Relaxed surfaces of ErPt3 (Pm-3m)

Miller indices refer to the conventional cell with roughly a = 4.0 Å. A slab's termination, or an adsorbate's site, needn't be the most stable one. Unless it was free, the lattice is the bulk crystal's, which may come from another functional.

A (111) slab (4 Er and 12 Pt atoms), relaxed in RPBE:
16
Lattice="5.8397 0 0 2.9199 5.0573 0 0 0 22.4322" pbc="T T F"
Er 0 0 7.553
Pt 4.399 2.54 7.696
Pt 7.281 2.54 7.696
Pt 5.84 5.035 7.696
Pt 1.443 0.833 10.016
Pt 4.397 0.833 10.016
Pt 2.92 3.391 10.016
Er 5.84 3.372 10.026
Er 2.92 1.686 12.407
Pt 5.84 1.666 12.416
Pt 4.363 4.224 12.416
Pt 7.316 4.224 12.416
Pt 2.92 0.022 14.736
Pt 1.479 2.518 14.736
Pt 4.361 2.518 14.736
Er 0 0 14.879

A (111) slab with O added as an adsorbate (4 Er, 1 O and 12 Pt atoms), relaxed in RPBE with the first 8 atoms held:
17
Lattice="5.8397 0 0 2.9199 5.0573 0 0 0 22.4322" pbc="T T F"
Er 0 0 6.303
Pt 4.399 2.54 6.446
Pt 7.281 2.54 6.446
Pt 5.84 5.035 6.446
Pt 1.443 0.833 8.766
Pt 4.397 0.833 8.766
Pt 2.92 3.391 8.766
Er 5.84 3.372 8.776
Er 2.927 1.69 11.129
Pt 5.853 1.66 11.16
Pt 4.364 4.238 11.16
Pt 7.334 4.234 11.224
Pt 4.395 2.538 13.411
Pt 7.329 2.636 13.496
Pt 5.948 5.029 13.496
Er 0.069 0.04 13.747
O 1.722 0.994 14.764

A (111) slab with O added as an adsorbate (4 Er, 1 O and 12 Pt atoms), relaxed in RPBE with the first 8 atoms held:
17
Lattice="5.8397 0 0 2.9199 5.0573 0 0 0 22.4322" pbc="T T F"
Er 0 0 6.303
Pt 4.399 2.54 6.446
Pt 7.281 2.54 6.446
Pt 5.84 5.035 6.446
Pt 1.443 0.833 8.766
Pt 4.397 0.833 8.766
Pt 2.92 3.391 8.766
Er 5.84 3.372 8.776
Er 2.918 1.684 11.137
Pt 5.844 1.636 11.176
Pt 4.339 4.243 11.176
Pt 7.28 4.203 11.151
Pt 4.278 2.47 13.437
Pt 2.73 0 13.535
Pt 1.365 2.365 13.535
Er 8.631 4.983 13.706
O 6.991 4.036 14.75

A (111) slab with CO added as an adsorbate (1 C, 4 Er, 1 O and 12 Pt atoms), relaxed in RPBE with the first 8 atoms held:
18
Lattice="5.8397 0 0 2.9199 5.0573 0 0 0 22.4322" pbc="T T F"
Er 0 0 6.303
Pt 4.399 2.54 6.446
Pt 7.281 2.54 6.446
Pt 5.84 5.035 6.446
Pt 1.443 0.833 8.766
Pt 4.397 0.833 8.766
Pt 2.92 3.391 8.766
Er 5.84 3.372 8.776
Er 2.92 1.669 11.166
Pt 5.84 1.657 11.185
Pt 4.356 4.206 11.174
Pt 7.323 4.206 11.174
Pt 5.84 5.029 13.481
Er 5.84 0.012 13.583
Pt 1.454 2.51 13.58
Pt 4.386 2.51 13.58
C 2.92 2.425 15.001
O 2.92 2.39 16.192

A (111) slab with CO added as an adsorbate (1 C, 4 Er, 1 O and 12 Pt atoms), relaxed in RPBE with the first 8 atoms held:
18
Lattice="5.8397 0 0 2.9199 5.0573 0 0 0 22.4322" pbc="T T F"
Er 0 0 6.303
Pt 4.399 2.54 6.446
Pt 7.281 2.54 6.446
Pt 5.84 5.035 6.446
Pt 1.443 0.833 8.766
Pt 4.397 0.833 8.766
Pt 2.92 3.391 8.766
Er 5.84 3.372 8.776
Er 2.92 1.686 11.164
Pt 5.839 1.665 11.176
Pt 4.361 4.225 11.176
Pt 7.318 4.225 11.176
Er 0 0 13.57
Pt 2.919 0.003 13.562
Pt 1.462 2.527 13.562
Pt 4.377 2.527 13.562
C 2.919 1.686 14.875
O 2.919 1.686 16.077

A (111) slab with CO added as an adsorbate (1 C, 4 Er, 1 O and 12 Pt atoms), relaxed in RPBE with the first 8 atoms held:
18
Lattice="5.8397 0 0 2.9199 5.0573 0 0 0 22.4322" pbc="T T F"
Er 0 0 6.303
Pt 4.399 2.54 6.446
Pt 7.281 2.54 6.446
Pt 5.84 5.035 6.446
Pt 1.443 0.833 8.766
Pt 4.397 0.833 8.766
Pt 2.92 3.391 8.766
Er 5.84 3.372 8.776
Er 2.945 1.671 11.142
Pt 5.888 1.664 11.197
Pt 4.368 4.221 11.162
Pt 7.341 4.183 11.196
Pt 2.874 0.066 13.463
Pt 4.299 2.534 13.463
Er 5.798 0.022 13.582
Pt 7.145 2.615 13.64
C 1.539 2.479 15.488
O 1.669 2.402 16.642
